Relaxed structures from a DFT study of I on C's site in SiC (P63mc)

They can include metastable forms and reference structures, such as a clean host or a free molecule. Learned potentials proposed many of the starting structures, and made any amorphous part.

A periodic cell (C47ISi48, charge -3), relaxed in HSE06:
96
Lattice="0 0 10.0772 9.2335 5.3309 0 0 10.6619 0" pbc="T T T"
Si 4.606 2.67 0.007
Si 3.084 5.318 0.006
Si 6.161 5.324 0.003
Si 1.536 7.991 0.024
Si 4.629 8.004 0.007
Si 6.147 10.649 0.007
Si 3.072 10.655 0.003
Si 9.232 10.665 0.003
Si 7.698 13.323 0.023
Si -0.001 1.773 1.753
C 1.611 2.708 1.851
C 3.092 5.336 1.893
C 6.172 5.327 1.888
C 1.546 7.975 1.909
C 4.609 7.995 1.894
C 7.625 8.04 1.853
C 0.002 10.57 1.881
C 3.063 10.658 1.888
C 6.142 10.669 1.893
C 9.231 10.658 1.885
C 4.625 13.326 1.894
C 7.689 13.307 1.908
Si 3.076 1.784 2.523
Si 1.552 4.446 2.518
Si 4.629 4.441 2.522
Si 6.152 7.113 2.522
Si 1.533 9.748 2.528
Si 4.605 9.771 2.522
Si 7.677 9.78 2.521
Si 9.232 12.427 2.534
Si 7.7 15.08 2.527
Si 3.091 7.098 2.552
Si 6.143 12.43 2.551
I 0.004 1.855 4.383
C 1.539 4.524 4.388
C 4.667 4.454 4.386
C 0.001 7.102 4.427
C 3.108 7.088 4.439
C 6.102 7.064 4.395
C 1.57 9.692 4.435
C 4.57 9.787 4.392
C 7.683 9.857 4.392
C 3.128 12.401 4.392
C 6.127 12.428 4.438
C 7.67 15.025 4.434
Si 6.157 5.326 5.038
Si 3.076 10.661 5.039
Si 9.232 10.663 5.038
Si 4.6 2.712 5.088
Si 3.124 5.283 5.092
Si 1.579 7.92 5.054
Si 4.633 8.038 5.089
Si 6.11 10.628 5.085
Si 7.662 13.254 5.053
Si 0.004 10.285 5.175
Si 2.169 3.033 5.312
Si 7.07 8.353 5.312
C 6.148 5.323 6.924
C 1.532 7.982 6.943
C 3.086 10.657 6.924
C 9.232 10.662 6.926
C 7.705 13.313 6.942
C 1.542 2.657 7.018
C 3.088 5.382 6.981
C 4.564 7.989 6.976
C 7.695 7.982 7.021
C -0.001 10.598 6.984
C 6.143 10.711 6.973
C 4.669 13.318 6.978
Si 3.122 3.579 7.516
Si 6.113 8.908 7.515
Si 0.003 3.554 7.563
Si 1.547 6.216 7.583
Si 4.612 6.239 7.592
Si 7.681 6.202 7.558
Si 0 8.831 7.614
Si 3.064 8.874 7.583
Si 1.554 11.539 7.555
Si 7.687 11.547 7.581
Si 4.624 11.567 7.593
Si 6.176 14.205 7.584
C 0.001 3.599 9.425
C 3.097 3.564 9.441
C 7.655 6.191 9.413
C 6.138 8.897 9.441
C 1.576 11.524 9.415
C 1.54 6.219 9.474
C 4.627 6.221 9.479
C 0.003 8.872 9.478
C 3.07 8.878 9.474
C 4.608 11.549 9.48
C 7.691 11.552 9.473
C 6.167 14.21 9.475
Si 1.516 2.651 10.04
Si 7.721 7.978 10.04
Si 9.231 5.4 10.07

A periodic cell (C47ISi48, charge +1, net moment 2 μB), relaxed in HSE06:
96
Lattice="0 0 10.0772 9.2335 5.3309 0 0 10.6619 0" pbc="T T T"
Si 0.002 1.777 1.797
C 1.6 2.7 1.831
C 7.638 8.031 1.828
C 0.003 10.594 1.829
C 4.628 2.671 1.882
C 0.003 5.323 1.887
C 3.09 5.336 1.882
C 6.164 5.334 1.887
C 1.542 7.984 1.883
C 4.608 8.002 1.882
C 3.072 10.666 1.887
C 6.147 10.669 1.881
C 7.696 13.315 1.883
Si 3.094 1.786 2.496
Si 4.623 4.444 2.51
Si 1.556 4.451 2.496
Si 0.001 7.101 2.509
Si 3.08 7.107 2.505
Si 6.14 7.116 2.496
Si 1.541 9.754 2.496
Si 4.612 9.776 2.509
Si 7.68 9.784 2.495
Si 6.155 12.438 2.505
Si 7.695 15.085 2.496
C 4.628 4.447 4.404
C 1.573 4.497 4.408
C 0.003 7.097 4.404
C 3.08 7.104 4.397
C 6.089 7.102 4.404
I 9.202 7.101 4.35
C 1.582 9.712 4.404
C 4.606 9.781 4.402
C 7.667 9.842 4.401
C 3.143 12.439 4.408
C 6.152 12.439 4.397
C 7.662 15.046 4.407
Si 0 5.341 5.043
Si 6.151 5.326 5.043
Si 3.124 5.371 5.039
Si 1.559 7.94 5.039
Si 4.566 8.014 5.043
Si 3.088 10.655 5.044
Si 6.118 10.699 5.041
Si 4.674 13.343 5.038
Si 7.682 13.269 5.041
Si 1.927 2.888 5.198
Si 7.238 8.265 5.228
Si 0.007 10.167 5.215
C 0.001 5.336 6.917
C 3.089 5.339 6.922
C 6.154 5.328 6.917
C 1.546 7.98 6.922
C 4.6 7.998 6.926
C 3.084 10.658 6.917
C 6.146 10.677 6.925
C 4.631 13.331 6.922
C 7.692 13.312 6.924
C 1.575 2.685 6.977
C 7.665 8.013 6.986
C 0.002 10.622 6.983
Si 0.003 3.576 7.553
Si 3.13 3.583 7.588
Si 1.55 6.213 7.562
Si 4.62 6.231 7.561
Si 7.678 6.208 7.556
Si 0.003 8.824 7.589
Si 3.072 8.878 7.563
Si 6.105 8.915 7.583
Si 1.562 11.539 7.553
Si 7.688 11.547 7.562
Si 4.618 11.561 7.564
Si 6.169 14.21 7.561
C 0.004 3.573 9.424
C 3.112 3.572 9.447
C 7.679 6.209 9.425
C 0.005 8.848 9.45
C 6.127 8.906 9.447
C 1.558 11.542 9.423
C 1.546 6.212 9.451
C 4.624 6.227 9.451
C 3.072 8.886 9.452
C 7.694 11.543 9.452
C 4.614 11.558 9.452
C 6.167 14.215 9.451
Si 1.555 2.674 10.014
Si 7.68 8.006 10.011
Si 0.002 10.644 10.012
Si 0.003 5.332 10.067
Si 3.089 5.339 10.074
Si 6.156 5.329 10.067
Si 1.544 7.985 10.075
Si 4.609 8.002 10.073
Si 3.08 10.662 10.067
Si 6.148 10.67 10.074
Si 4.63 13.33 10.074
Si 7.695 13.315 10.075

A periodic cell (C47ISi48, charge -1, net moment 2 μB), relaxed in HSE06:
96
Lattice="0 0 10.0772 9.2335 5.3309 0 0 10.6619 0" pbc="T T T"
Si 3.086 5.337 0.007
Si 4.613 8.007 0.002
Si 6.152 10.663 0.003
Si 4.629 13.331 0.007
C 1.605 2.702 1.846
C 7.635 8.032 1.832
C 0.003 10.593 1.826
Si 0.002 1.778 1.866
C 0.007 5.318 1.881
C 3.091 5.342 1.892
C 6.159 5.335 1.881
C 1.542 7.989 1.882
C 4.604 8.006 1.886
C 3.077 10.674 1.881
C 6.151 10.672 1.887
C 4.635 13.334 1.893
C 7.7 13.316 1.881
Si 3.097 1.788 2.51
Si 4.625 4.449 2.523
Si 1.557 4.452 2.51
Si 0.005 7.096 2.513
Si 3.075 7.116 2.532
Si 6.137 7.116 2.506
Si 1.543 9.764 2.508
Si 4.612 9.783 2.517
Si 7.686 9.782 2.508
Si 6.167 12.44 2.531
Si 7.694 15.089 2.507
C 4.623 4.45 4.415
C 1.585 4.499 4.416
C 0.009 7.062 4.386
C 3.064 7.122 4.419
C 6.076 7.094 4.394
I 9.164 7.055 4.393
C 1.604 9.74 4.382
C 4.599 9.796 4.399
C 7.683 9.848 4.392
C 6.176 12.442 4.419
C 3.154 12.45 4.417
C 7.638 15.063 4.387
Si 0.003 5.332 5.038
Si 6.156 5.331 5.036
Si 3.121 5.386 5.043
Si 3.081 10.661 5.037
Si 4.691 13.343 5.043
Si 1.503 7.98 5.071
Si 4.579 8.031 5.054
Si 6.128 10.681 5.055
Si 7.74 13.302 5.071
Si 1.886 2.864 5.173
Si 7.144 8.321 5.267
Si 0.008 9.934 5.303
C 4.629 2.674 6.93
C 0.004 5.336 6.922
C 3.094 5.332 6.929
C 6.157 5.332 6.92
C 4.594 7.995 6.942
C 3.085 10.66 6.922
C 6.143 10.691 6.945
C 1.585 2.692 6.974
C 1.577 7.956 6.958
C 7.681 8.012 7.004
C 0.005 10.663 7.006
C 7.664 13.294 6.958
Si 0.006 8.83 7.513
Si 0.006 3.571 7.552
Si 3.127 3.58 7.589
Si 1.56 6.207 7.573
Si 4.619 6.234 7.563
Si 7.692 6.217 7.558
Si 3.075 8.873 7.573
Si 6.112 8.915 7.555
Si 1.555 11.546 7.553
Si 7.683 11.547 7.574
Si 4.619 11.566 7.567
Si 6.17 14.208 7.567
C 0.007 3.572 9.426
C 7.674 6.208 9.432
C 0.005 8.853 9.425
C 6.131 8.902 9.444
C 1.563 11.544 9.429
C 3.104 3.567 9.456
C 1.546 6.209 9.463
C 4.619 6.228 9.456
C 3.075 8.892 9.464
C 7.698 11.54 9.464
C 4.618 11.561 9.459
C 6.164 14.216 9.459
Si 1.542 2.665 10.035
Si 7.686 8 10.022
Si 0.001 10.644 10.014
Si 0.006 5.327 10.073
Si 6.154 5.332 10.072
Si 1.534 7.994 10.072
Si 3.083 10.668 10.073
Si 7.708 13.322 10.071

A periodic cell (C47ISi48, charge +3), relaxed in DD-RSH-CAM:
96
Lattice="0 0 10.0772 9.2335 5.3309 0 0 10.6619 0" pbc="T T T"
Si 0.002 5.332 -0.001
Si 3.091 5.345 0.004
Si 6.156 5.33 -0.001
Si 1.547 7.979 0.004
Si 4.6 8 0.004
Si 3.08 10.661 -0.001
Si 6.145 10.676 0.004
Si 4.636 13.33 0.004
Si 7.69 13.31 0.004
C 1.575 2.686 1.817
C 7.659 8.016 1.817
C 0 10.62 1.817
C 4.624 2.671 1.888
C 0 5.324 1.897
C 3.087 5.333 1.888
C 6.161 5.333 1.897
C 1.538 7.987 1.888
C 4.61 8.002 1.887
C 3.073 10.664 1.897
C 6.147 10.665 1.888
C 7.697 13.318 1.888
Si 9.232 7.107 1.983
Si 4.619 4.443 2.515
Si 1.551 4.457 2.495
Si -0.001 7.103 2.515
Si 3.077 7.107 2.506
Si 6.135 7.11 2.495
Si 1.545 9.753 2.495
Si 4.612 9.774 2.515
Si 7.681 9.788 2.495
Si 3.097 12.441 2.495
Si 6.155 12.438 2.506
Si 7.687 15.084 2.495
I 0.001 1.777 4.398
C 4.627 4.448 4.413
C 1.576 4.495 4.41
C 0 7.095 4.412
C 3.078 7.107 4.397
C 6.091 7.112 4.41
C 1.567 9.714 4.41
C 4.606 9.779 4.412
C 7.657 9.826 4.41
C 3.143 12.444 4.41
C 6.156 12.439 4.397
C 7.667 15.046 4.41
Si 3.126 5.381 5.042
Si 1.56 7.93 5.041
Si 4.551 8.012 5.042
Si 6.109 10.711 5.041
Si 4.685 13.343 5.042
Si 7.676 13.261 5.042
Si 0.001 5.339 5.056
Si 6.149 5.326 5.056
Si 3.086 10.657 5.056
Si 1.958 2.906 5.213
Si 7.279 8.236 5.213
Si 0.001 10.18 5.213
C 0.002 5.335 6.928
C 3.09 5.338 6.925
C 6.153 5.328 6.927
C 1.542 7.983 6.925
C 4.606 8.001 6.925
C 3.083 10.659 6.928
C 6.146 10.669 6.925
C 4.63 13.332 6.925
C 7.694 13.314 6.925
C 1.577 2.686 6.985
C 7.659 8.017 6.985
C 0.001 10.619 6.985
Si 0.002 3.584 7.563
Si 3.139 3.588 7.606
Si 1.548 6.212 7.569
Si 4.621 6.229 7.569
Si 7.67 6.204 7.563
Si 0.003 8.817 7.606
Si 3.07 8.882 7.569
Si 6.1 8.918 7.606
Si 1.567 11.535 7.563
Si 7.69 11.543 7.569
Si 4.616 11.56 7.569
Si 6.167 14.213 7.569
C 0.003 3.555 9.441
C 7.697 6.219 9.441
C 1.542 11.55 9.441
C 3.119 3.576 9.46
C 1.546 6.209 9.457
C 4.626 6.228 9.457
C 0.003 8.841 9.46
C 3.069 8.887 9.457
C 6.12 8.908 9.459
C 7.693 11.54 9.457
C 4.612 11.559 9.457
C 6.169 14.218 9.457
Si 1.581 2.689 10
Si 7.655 8.02 10
Si 0.001 10.615 10

A periodic cell (C47ISi48, charge +2, net moment 1 μB), relaxed in DD-RSH-CAM:
96
Lattice="0 0 10.0772 9.2335 5.3309 0 0 10.6619 0" pbc="T T T"
Si 3.092 5.343 0.001
Si 1.546 7.98 0.002
Si 4.603 8.001 0.001
Si 6.146 10.674 0.001
Si 4.635 13.331 0.001
Si 7.693 13.31 0.002
C 1.575 2.685 1.822
C 7.661 8.016 1.819
C 0.002 10.621 1.82
C 4.625 2.671 1.885
C 0.003 5.325 1.889
C 3.088 5.333 1.886
C 6.161 5.332 1.889
C 1.54 7.987 1.886
C 4.611 8.002 1.886
C 3.074 10.665 1.889
C 6.149 10.665 1.886
C 7.697 13.318 1.887
Si 0.001 1.776 2.03
Si 4.621 4.444 2.515
Si 1.55 4.457 2.498
Si 0.001 7.102 2.515
Si 3.079 7.106 2.513
Si 6.137 7.108 2.498
Si 1.548 9.755 2.498
Si 4.612 9.776 2.515
Si 7.685 9.79 2.497
Si 3.097 12.44 2.498
Si 6.155 12.438 2.513
Si 7.687 15.086 2.498
C 4.631 4.449 4.41
C 1.574 4.497 4.407
C 0.003 7.093 4.409
C 3.08 7.103 4.402
C 6.09 7.104 4.403
I 9.204 7.099 4.44
C 1.582 9.711 4.403
C 4.604 9.782 4.408
C 7.666 9.842 4.4
C 3.144 12.44 4.407
C 6.152 12.44 4.402
C 7.663 15.047 4.406
Si 6.153 5.328 5.05
Si 3.128 5.373 5.042
Si 1.559 7.936 5.042
Si 4.561 8.016 5.046
Si 6.114 10.704 5.044
Si 4.678 13.346 5.042
Si 7.682 13.265 5.045
Si 0.001 5.338 5.05
Si 3.086 10.657 5.051
Si 1.96 2.907 5.21
Si 7.208 8.283 5.238
Si 0.007 10.124 5.228
C 0.001 5.333 6.926
C 3.09 5.339 6.926
C 6.157 5.33 6.926
C 1.546 7.979 6.927
C 4.6 7.999 6.93
C 3.081 10.66 6.926
C 6.145 10.677 6.928
C 4.631 13.332 6.926
C 7.692 13.312 6.928
C 1.577 2.686 6.983
C 7.663 8.015 6.991
C 0.002 10.62 6.989
Si 0.003 3.574 7.56
Si 3.135 3.585 7.593
Si 1.551 6.211 7.566
Si 4.62 6.232 7.565
Si 7.68 6.209 7.561
Si 0.003 8.819 7.593
Si 3.071 8.878 7.566
Si 6.101 8.918 7.589
Si 1.56 11.54 7.559
Si 7.687 11.546 7.566
Si 4.617 11.563 7.567
Si 6.17 14.21 7.564
C 1.542 0.889 9.44
C 0.004 3.555 9.441
C 7.695 6.218 9.443
C 3.118 3.576 9.455
C 1.546 6.209 9.455
C 4.627 6.229 9.455
C 0.004 8.842 9.457
C 3.07 8.888 9.456
C 6.122 8.908 9.455
C 7.694 11.54 9.456
C 4.612 11.559 9.456
C 6.17 14.217 9.455
Si 1.578 2.687 10.004
Si 7.658 8.018 10.002
Si 0.002 10.618 10.003
Si 0.003 5.331 10.072
Si 6.157 5.33 10.073
Si 3.08 10.662 10.072

A periodic cell (C47ISi48, net moment 1 μB), relaxed in DD-RSH-CAM:
96
Lattice="0 0 10.0772 9.2335 5.3309 0 0 10.6619 0" pbc="T T T"
Si 3.09 5.338 0.002
Si 1.544 7.985 0.003
Si 4.612 8.005 -0.001
Si 6.149 10.667 0
Si 4.63 13.33 0.003
Si 7.698 13.315 0.002
Si 0.003 1.777 1.848
C 1.603 2.701 1.84
C 7.639 8.032 1.833
C 0.005 10.592 1.837
C 0.007 5.323 1.888
C 3.092 5.337 1.889
C 6.164 5.332 1.888
C 1.544 7.984 1.889
C 4.61 8.002 1.886
C 3.072 10.668 1.887
C 6.149 10.669 1.886
C 4.63 13.332 1.889
C 7.697 13.314 1.889
Si 4.625 4.444 2.518
Si 1.557 4.451 2.506
Si 0.004 7.099 2.518
Si 3.083 7.108 2.519
Si 6.143 7.114 2.507
Si 1.544 9.754 2.506
Si 4.611 9.778 2.516
Si 7.683 9.785 2.506
Si 3.095 12.447 2.506
Si 6.157 12.437 2.519
Si 7.696 15.085 2.506
C 4.63 4.446 4.411
C 1.575 4.5 4.414
C 0.007 7.093 4.409
C 3.086 7.106 4.409
C 6.09 7.09 4.402
I 9.171 7.099 4.395
C 1.592 9.711 4.406
C 4.599 9.789 4.403
C 7.678 9.852 4.397
C 3.145 12.438 4.413
C 6.153 12.436 4.409
C 7.659 15.045 4.41
Si -0.001 5.339 5.046
Si 6.154 5.328 5.046
Si 3.127 5.37 5.045
Si 1.559 7.945 5.047
Si 3.086 10.656 5.047
Si 4.674 13.343 5.045
Si 4.585 8.025 5.059
Si 6.122 10.683 5.054
Si 7.69 13.27 5.051
Si 1.921 2.883 5.198
Si 0.01 10.127 5.232
Si 7.149 8.319 5.271
C 0.001 5.333 6.924
C 3.089 5.338 6.928
C 6.157 5.329 6.923
C 1.549 7.976 6.931
C 4.589 7.993 6.943
C 3.083 10.658 6.924
C 6.143 10.691 6.939
C 4.63 13.333 6.928
C 7.69 13.31 6.933
C 1.577 2.685 6.982
C 7.676 8.006 7.001
C 0.003 10.623 6.993
Si 0.004 3.567 7.558
Si 3.128 3.581 7.587
Si 1.552 6.211 7.567
Si 4.618 6.233 7.565
Si 7.687 6.211 7.562
Si 0.003 8.824 7.581
Si 3.072 8.874 7.569
Si 6.106 8.915 7.562
Si 1.556 11.543 7.555
Si 7.684 11.55 7.568
Si 4.619 11.565 7.57
Si 6.171 14.207 7.563
C 0.006 3.572 9.432
C 7.679 6.207 9.435
C 6.128 8.907 9.444
C 1.557 11.544 9.429
C 3.112 3.572 9.452
C 1.548 6.211 9.457
C 4.625 6.227 9.457
C 0.007 8.848 9.452
C 3.072 8.888 9.46
C 7.697 11.543 9.459
C 4.612 11.558 9.46
C 6.168 14.213 9.455
Si 1.553 2.673 10.025
Si 7.68 8.006 10.016
Si 0.002 10.646 10.021
Si 0.005 5.331 10.071
Si 6.157 5.328 10.071
Si 3.079 10.663 10.071

A periodic cell (C47ISi48, charge -1), relaxed in DD-RSH-CAM:
96
Lattice="0 0 10.0772 9.2335 5.3309 0 0 10.6619 0" pbc="T T T"
Si 3.084 5.33 0.006
Si 1.542 7.994 0.007
Si 4.618 13.325 0.006
Si 7.701 13.322 0.007
Si 0.004 1.776 1.712
C 7.631 8.037 1.847
C 1.613 2.707 1.865
C 0.011 5.324 1.889
C 3.095 5.34 1.893
C 6.168 5.328 1.89
C 1.548 7.983 1.894
C 4.611 8.001 1.885
C 0.005 10.58 1.862
C 3.068 10.668 1.888
C 6.15 10.668 1.885
C 4.633 13.329 1.892
C 7.697 13.31 1.893
Si 3.089 1.791 2.509
Si 1.563 4.445 2.509
Si 4.625 4.441 2.518
Si 0.005 7.1 2.518
Si 3.089 7.109 2.519
Si 6.148 7.116 2.508
Si 1.535 9.754 2.509
Si 4.611 9.778 2.51
Si 7.683 9.778 2.507
Si 6.157 12.431 2.52
Si 7.704 15.082 2.508
I 9.153 7.141 4.347
C 4.627 4.438 4.412
C 1.58 4.502 4.421
C 0.009 7.101 4.413
C 3.097 7.114 4.414
C 6.095 7.071 4.396
C 1.582 9.709 4.419
C 4.588 9.794 4.39
C 7.694 9.851 4.392
C 3.147 12.437 4.419
C 6.153 12.424 4.415
C 7.668 15.035 4.421
Si 0.001 5.341 5.043
Si 6.152 5.323 5.042
Si 3.129 5.375 5.047
Si 1.57 7.943 5.047
Si 3.089 10.655 5.044
Si 4.674 13.334 5.047
Si 7.683 13.262 5.048
Si 4.617 8.038 5.074
Si 6.123 10.648 5.069
Si 1.899 2.869 5.189
Si 0.01 10.23 5.194
Si 7.087 8.351 5.302
C 4.626 2.672 6.932
C 0.001 5.337 6.917
C 3.088 5.335 6.932
C 6.152 5.323 6.916
C 1.542 7.98 6.932
C 3.093 10.654 6.915
C 7.699 13.315 6.932
C 1.58 2.683 6.978
C 4.575 7.983 6.959
C 7.693 7.993 7.004
C 0.006 10.61 6.981
C 6.145 10.705 6.954
Si 6.112 8.911 7.546
Si 1.567 11.535 7.546
Si 0.003 3.571 7.553
Si 3.122 3.577 7.602
Si 1.548 6.211 7.568
Si 4.617 6.228 7.572
Si 7.682 6.205 7.554
Si 0.004 8.83 7.604
Si 3.072 8.874 7.575
Si 4.621 11.566 7.578
Si 7.688 11.551 7.574
Si 6.169 14.207 7.565
C 0.005 3.6 9.41
C 7.657 6.192 9.408
C 6.141 8.898 9.441
C 1.579 11.528 9.401
C 3.092 3.56 9.462
C 1.549 6.219 9.459
C 4.622 6.219 9.462
C 0.006 8.869 9.465
C 3.075 8.884 9.464
C 7.699 11.549 9.464
C 4.614 11.554 9.465
C 6.163 14.206 9.457
Si 0.001 0.05 10.045
Si 1.498 2.64 10.046
Si 7.721 7.981 10.027
Si 0.008 5.334 10.07
Si 6.157 5.323 10.069
Si 4.625 8.003 10.074
Si 3.078 10.661 10.069
Si 6.154 10.655 10.075

A periodic cell (C47ISi48, charge -2, net moment 1 μB), relaxed in DD-RSH-CAM:
96
Lattice="0 0 10.0772 9.2335 5.3309 0 0 10.6619 0" pbc="T T T"
Si 4.618 2.666 0.008
Si 3.082 5.33 0.008
Si 1.537 7.998 0.003
Si 7.705 13.325 0.003
Si 0.003 1.777 1.734
C 7.629 8.038 1.844
C 1.615 2.708 1.869
C 0.011 5.322 1.882
C 3.094 5.343 1.895
C 6.163 5.332 1.883
C 1.548 7.987 1.889
C 4.608 8.004 1.884
C 0.003 10.58 1.85
C 3.072 10.673 1.881
C 6.152 10.67 1.885
C 4.636 13.33 1.895
C 7.697 13.311 1.888
Si 3.091 1.793 2.513
Si 1.562 4.445 2.514
Si 4.625 4.444 2.521
Si 0.006 7.099 2.515
Si 3.085 7.114 2.529
Si 6.145 7.12 2.509
Si 1.536 9.762 2.51
Si 4.612 9.781 2.51
Si 7.687 9.775 2.51
Si 6.163 12.432 2.529
Si 7.701 15.085 2.508
C 4.623 4.441 4.415
C 1.585 4.503 4.422
C 0.011 7.084 4.397
C 3.086 7.121 4.42
C 6.086 7.075 4.39
I 9.154 7.075 4.367
C 1.6 9.725 4.395
C 4.586 9.8 4.386
C 7.701 9.848 4.386
C 3.154 12.445 4.421
C 6.165 12.421 4.421
C 7.641 15.041 4.398
Si 0.003 5.337 5.035
Si 6.152 5.328 5.034
Si 3.126 5.384 5.045
Si 3.086 10.66 5.035
Si 4.686 13.333 5.045
Si 1.54 7.965 5.057
Si 4.618 8.046 5.072
Si 6.127 10.636 5.073
Si 7.709 13.28 5.056
Si 1.876 2.858 5.173
Si 7.089 8.354 5.297
Si 0.008 10.045 5.261
C 4.626 2.677 6.932
C 0.002 5.341 6.915
C 3.091 5.335 6.932
C 6.154 5.329 6.914
C 1.558 7.973 6.946
C 3.091 10.658 6.914
C 7.684 13.31 6.944
C 1.586 2.691 6.975
C 4.577 7.986 6.959
C 7.697 8.001 7.008
C 0.008 10.638 7.004
C 6.143 10.71 6.96
Si 0.005 3.574 7.55
Si 6.114 8.914 7.532
Si 1.564 11.541 7.548
Si 3.121 3.579 7.601
Si 1.553 6.213 7.57
Si 4.617 6.232 7.57
Si 7.689 6.214 7.554
Si 0.005 8.836 7.567
Si 3.073 8.874 7.577
Si 4.62 11.57 7.575
Si 7.685 11.554 7.576
Si 6.169 14.209 7.566
C 0.005 3.6 9.409
C 7.657 6.196 9.412
C 6.14 8.898 9.438
C 1.581 11.53 9.405
C 3.09 3.56 9.464
C 1.549 6.218 9.461
C 4.618 6.222 9.46
C 0.005 8.866 9.451
C 3.076 8.889 9.466
C 7.7 11.548 9.466
C 4.617 11.558 9.464
C 6.161 14.21 9.459
Si 0.001 0.04 10.038
Si 7.721 7.982 10.03
Si 1.49 2.637 10.055
Si 0.008 5.333 10.069
Si 6.155 5.327 10.069
Si 4.625 8.007 10.074
Si 3.081 10.666 10.069
Si 6.155 10.653 10.075

A periodic cell (C47ISi48, charge +2, net moment 1 μB), relaxed in DD-RSH-CAM:
96
Lattice="0 0 10.0772 9.2335 5.3309 0 0 10.6619 0" pbc="T T T"
Si 3.089 5.346 0.001
Si 1.543 7.984 0
Si 4.601 8.004 0.001
Si 6.146 10.678 0.001
Si 4.636 13.335 0.001
Si 7.694 13.316 0
C 1.575 2.69 1.821
C 7.66 8.021 1.82
C 0.001 10.626 1.815
C 4.624 2.675 1.885
C 0 5.326 1.888
C 3.087 5.335 1.884
C 6.159 5.338 1.889
C 1.538 7.989 1.884
C 4.609 8.005 1.885
C 3.076 10.669 1.888
C 6.148 10.668 1.885
C 7.697 13.322 1.884
Si 0 1.782 2.026
Si 4.621 4.448 2.514
Si 1.549 4.46 2.496
Si 0 7.103 2.513
Si 3.076 7.109 2.51
Si 6.135 7.114 2.496
Si 1.548 9.759 2.496
Si 4.612 9.779 2.514
Si 7.683 9.792 2.496
Si 3.098 12.444 2.496
Si 6.157 12.443 2.51
Si 7.686 15.092 2.498
I 0.007 1.7 4.446
C 1.574 4.498 4.406
C 4.628 4.452 4.409
C 0.002 7.088 4.401
C 3.079 7.103 4.398
C 6.091 7.12 4.407
C 1.59 9.721 4.391
C 4.606 9.783 4.409
C 7.659 9.836 4.406
C 3.143 12.448 4.407
C 6.155 12.441 4.398
C 7.649 15.056 4.395
Si 0.001 5.342 5.048
Si 6.153 5.331 5.047
Si 3.125 5.378 5.04
Si 1.55 7.944 5.045
Si 4.552 8.017 5.04
Si 3.083 10.659 5.048
Si 6.112 10.713 5.04
Si 4.683 13.348 5.04
Si 7.689 13.275 5.048
Si 1.936 2.9 5.197
Si 7.293 8.239 5.199
Si 0.004 10.008 5.276
C 4.63 2.674 6.924
C 0.001 5.341 6.924
C 3.091 5.34 6.924
C 6.157 5.334 6.924
C 1.554 7.978 6.933
C 4.607 8.006 6.923
C 3.079 10.663 6.924
C 6.144 10.674 6.924
C 7.681 13.311 6.936
C 1.578 2.694 6.979
C 7.656 8.026 6.979
C 0 10.643 7.002
Si 0.002 3.584 7.556
Si 3.135 3.589 7.596
Si 1.553 6.216 7.568
Si 4.621 6.234 7.562
Si 7.678 6.214 7.562
Si 0.002 8.825 7.584
Si 3.071 8.882 7.567
Si 6.101 8.922 7.596
Si 1.559 11.544 7.562
Si 7.685 11.549 7.567
Si 4.614 11.564 7.563
Si 6.167 14.215 7.567
C 1.546 0.893 9.442
C 0.003 3.557 9.437
C 7.692 6.224 9.443
C 3.115 3.577 9.456
C 6.168 3.561 9.456
C 1.544 6.21 9.457
C 4.623 6.233 9.452
C 0.004 8.845 9.457
C 3.071 8.892 9.456
C 6.123 8.91 9.456
C 7.693 11.543 9.456
C 4.614 11.564 9.453
Si 1.576 2.688 10.004
Si 7.66 8.02 10.004
Si 0.002 10.621 10
Si 0.001 5.333 10.072
Si 6.154 5.336 10.072
Si 3.082 10.666 10.072

A periodic cell (C47ISi48, charge -3), relaxed in DD-RSH-CAM:
96
Lattice="0 0 10.0772 9.2335 5.3309 0 0 10.6619 0" pbc="T T T"
Si 4.607 2.67 0.007
Si 3.084 5.319 0.006
Si 6.161 5.324 0.003
Si 1.537 7.99 0.023
Si 4.627 8.004 0.007
Si 3.072 10.655 0.003
Si 6.146 10.65 0.008
Si 9.232 10.665 0.003
Si 7.698 13.323 0.022
Si -0.001 1.774 1.762
C 1.611 2.708 1.85
C 3.092 5.337 1.893
C 6.172 5.328 1.888
C 1.546 7.976 1.909
C 4.609 7.996 1.894
C 7.626 8.041 1.853
C 0.003 10.571 1.879
C 3.063 10.658 1.888
C 6.142 10.669 1.894
C 9.231 10.658 1.885
C 4.625 13.326 1.894
C 7.689 13.307 1.907
Si 3.076 1.785 2.523
Si 1.552 4.446 2.518
Si 4.628 4.441 2.522
Si 6.152 7.114 2.523
Si 1.532 9.748 2.528
Si 4.605 9.771 2.522
Si 7.676 9.781 2.521
Si 6.143 12.431 2.55
Si 9.232 12.427 2.534
Si 7.701 15.08 2.527
Si 3.09 7.098 2.551
I 0.003 1.854 4.383
C 1.538 4.524 4.389
C 4.665 4.454 4.387
C 0.001 7.101 4.426
C 3.107 7.088 4.437
C 6.101 7.065 4.396
C 1.571 9.692 4.435
C 4.572 9.787 4.393
C 7.682 9.857 4.393
C 3.128 12.402 4.393
C 6.128 12.43 4.437
C 7.669 15.025 4.434
Si 6.157 5.326 5.038
Si 3.076 10.661 5.04
Si 9.232 10.663 5.038
Si 4.603 2.712 5.086
Si 3.124 5.286 5.09
Si 1.579 7.92 5.053
Si 4.63 8.037 5.087
Si 6.111 10.632 5.083
Si 7.663 13.254 5.053
Si 0.004 10.278 5.177
Si 2.165 3.031 5.311
Si 7.076 8.35 5.311
C 6.148 5.324 6.924
C 1.532 7.981 6.942
C 3.087 10.657 6.924
C 9.232 10.661 6.926
C 7.704 13.312 6.941
C 1.543 2.657 7.019
C 3.087 5.381 6.98
C 4.566 7.99 6.975
C 7.694 7.982 7.022
C -0.001 10.598 6.986
C 6.143 10.709 6.971
C 4.668 13.319 6.976
Si 3.123 3.579 7.518
Si 6.112 8.908 7.518
Si 0.003 3.554 7.565
Si 1.547 6.216 7.583
Si 4.611 6.24 7.591
Si 7.68 6.202 7.56
Si 0 8.83 7.612
Si 3.064 8.873 7.582
Si 1.554 11.539 7.556
Si 7.686 11.547 7.581
Si 4.625 11.568 7.592
Si 6.176 14.205 7.583
C 0 3.598 9.428
C 3.099 3.565 9.441
C 7.656 6.192 9.415
C 6.137 8.899 9.441
C 1.575 11.525 9.418
C 1.54 6.218 9.474
C 4.628 6.221 9.479
C 0.003 8.87 9.478
C 3.069 8.878 9.474
C 4.607 11.55 9.479
C 7.691 11.551 9.472
C 6.167 14.211 9.474
Si 1.519 2.653 10.039
Si 7.717 7.98 10.039
Si 9.231 5.394 10.068
